Relaxed surfaces of Y2Po3 (Fddd)

Miller indices refer to the conventional cell with roughly a = 8.9 Å, b = 12.6 Å, c = 26.7 Å. A slab's termination, or an adsorbate's site, needn't be the most stable one. Unless it was free, the lattice is the bulk crystal's, which may come from another functional.

A (001) slab (12 Po and 8 Y atoms), relaxed in r2SCAN:
20
Lattice="7.7249 0 0 -2.5767 7.2825 0 0 0 26.4529" pbc="T T F"
Po 4.362 3.741 7.535
Po -0.502 7.182 7.535
Y 1.93 5.462 8.119
Y -1.933 5.462 9.74
Y 3.218 1.821 9.772
Po 5.882 0.104 10.017
Po 0.554 3.537 10.017
Po 4.53 3.647 12.061
Po -0.67 7.276 12.061
Y 1.93 5.462 12.232
Y 3.218 1.821 14.221
Po 5.818 0.006 14.392
Po 0.618 3.635 14.392
Po 4.594 3.745 16.436
Po -0.734 7.178 16.436
Y -0.644 1.821 16.713
Y 1.93 5.462 16.681
Y 3.218 1.821 18.334
Po 5.65 0.1 18.918
Po 0.787 3.541 18.918

A (010) slab (24 Po and 16 Y atoms), relaxed in r2SCAN:
40
Lattice="8.9185 0 0 -4.4592 13.3638 0 0 0 24.7977" pbc="T T F"
Po 1.201 7.856 7.215
Po 1.028 12.19 7.215
Po 1.173 3.291 7.564
Po 5.516 3.391 7.564
Po 5.512 7.869 7.628
Po -3.283 12.177 7.628
Y 3.424 1.127 7.863
Y 3.264 5.555 7.863
Y -0.996 9.962 7.891
Y 3.225 10.083 7.891
Y 1.084 3.306 10.656
Y 5.605 3.376 10.656
Po 7.776 1.08 10.783
Po -1.088 5.601 10.783
Y 5.574 7.817 10.835
Y -3.344 12.229 10.835
Po 3.37 1.096 10.926
Po 3.318 5.586 10.926
Po -1.059 10.017 10.929
Po 3.288 10.029 10.929
Po 1.171 3.335 13.868
Po 5.518 3.347 13.868
Po 1.141 7.777 13.871
Po 1.089 12.268 13.871
Y 7.803 1.135 13.962
Y -1.114 5.547 13.962
Po 5.547 7.762 14.015
Po -3.317 12.283 14.015
Y -1.146 9.987 14.142
Y 3.375 10.058 14.142
Y 1.234 3.28 16.906
Y 5.455 3.401 16.906
Y 1.195 7.808 16.935
Y 1.035 12.237 16.935
Po 7.742 1.187 17.17
Po -1.053 5.495 17.17
Po -1.057 9.973 17.234
Po 3.286 10.073 17.234
Po 3.431 1.174 17.583
Po 3.258 5.508 17.583

A (103) slab (48 Po and 32 Y atoms), relaxed in r2SCAN:
80
Lattice="12.6157 0 0 0 18.9091 0 0 0 24.8287" pbc="T T F"
Po 7.802 7.861 7.191
Po 11.122 17.316 7.191
Po 4.774 4.734 7.308
Po 1.534 14.189 7.308
Po 1.546 1.555 7.614
Po 7.912 1.696 7.637
Po 11.093 4.641 7.574
Po 1.654 7.8 7.635
Po 4.762 11.009 7.614
Po 11.012 11.151 7.637
Po 7.831 14.096 7.574
Po 4.654 17.255 7.635
Y 10.984 1.454 7.917
Y 1.727 4.748 7.9
Y 7.842 4.803 7.87
Y 4.762 7.777 7.851
Y 7.939 10.909 7.917
Y 4.581 14.203 7.9
Y 11.082 14.258 7.87
Y 1.545 17.231 7.851
Y 1.597 1.551 10.784
Po 4.713 1.635 10.828
Y 7.846 1.578 10.761
Y 11.053 4.732 10.756
Y 1.565 7.93 10.772
Po 11.017 7.875 10.85
Y 4.711 11.005 10.784
Y 11.077 11.032 10.761
Po 1.595 11.089 10.828
Y 7.871 14.187 10.756
Po 7.906 17.33 10.85
Y 4.742 17.384 10.772
Po 7.874 4.777 10.901
Po 4.772 7.856 10.906
Po 11.05 14.231 10.901
Po 1.536 17.31 10.906
Po 11.04 1.544 10.978
Po 1.609 4.711 10.952
Po 7.884 10.998 10.978
Po 4.698 14.166 10.952
Po 1.536 1.589 13.923
Po 4.698 4.733 13.877
Po 11.05 4.668 13.927
Po 7.884 7.901 13.851
Po 4.772 11.044 13.923
Po 7.874 14.122 13.927
Po 1.609 14.188 13.877
Po 11.04 17.356 13.851
Po 7.906 1.57 13.979
Po 1.595 7.81 14.001
Y 4.711 7.894 14.045
Po 11.017 11.024 13.979
Y 1.597 17.348 14.045
Po 4.713 17.264 14.001
Y 4.742 1.515 14.057
Y 7.871 4.713 14.073
Y 11.077 7.867 14.068
Y 1.565 10.97 14.057
Y 11.053 14.167 14.073
Y 7.846 17.322 14.068
Y 4.581 4.696 16.929
Y 7.939 7.991 16.911
Y 1.727 14.151 16.929
Y 10.984 17.445 16.911
Y 1.545 1.668 16.977
Y 11.082 4.641 16.959
Y 4.762 11.123 16.977
Y 7.842 14.096 16.959
Po 4.654 1.644 17.193
Po 11.012 7.749 17.192
Po 4.762 7.89 17.214
Po 1.654 11.099 17.193
Po 7.912 17.203 17.192
Po 1.546 17.344 17.214
Po 7.831 4.803 17.255
Po 11.093 14.258 17.255
Po 1.534 4.711 17.521
Po 4.774 14.165 17.521
Po 11.122 1.584 17.637
Po 7.802 11.038 17.637

A (111) slab (24 Po and 16 Y atoms), relaxed in r2SCAN:
40
Lattice="7.7249 0 0 -2.5741 13.851 0 0 0 29.9358" pbc="T T F"
Po 1.512 2.875 7.457
Po 0.537 7.192 8.741
Y 1.904 0.556 9.198
Po 4.559 9.393 9.351
Po 0.644 11.661 9.876
Y 1.61 4.579 9.953
Po 4.398 13.808 10.537
Y 5.933 7.027 10.745
Y 1.977 8.868 10.959
Po 3.254 2.137 11.395
Y -1.994 11.117 11.661
Po 6.923 4.186 11.838
Po 3.227 6.222 12.179
Y 1.857 13.201 12.361
Y 0.587 1.525 12.986
Po -0.519 8.607 13.015
Po 3.169 10.587 13.472
Y 0.707 5.897 14.101
Po -0.684 12.724 14.12
Po 5.732 1.034 14.706
Po 1.985 3.245 15.23
Po 5.827 5.406 15.816
Y 4.436 12.233 15.834
Po 1.974 7.542 16.464
Y 7.131 2.753 16.95
Po 5.662 9.523 16.921
Y 3.286 4.928 17.575
Po 1.916 11.907 17.757
Po 0.794 0.093 18.098
Y -0.587 7.012 18.275
Po 4.463 2.142 18.54
Y 3.166 9.262 18.976
Y -0.79 11.103 19.191
Po 0.745 4.321 19.398
Y 3.533 13.551 19.982
Po 4.499 6.469 20.06
Po 0.584 8.736 20.585
Y 5.813 3.723 20.738
Po 4.606 10.937 21.195
Po 6.205 1.403 22.479
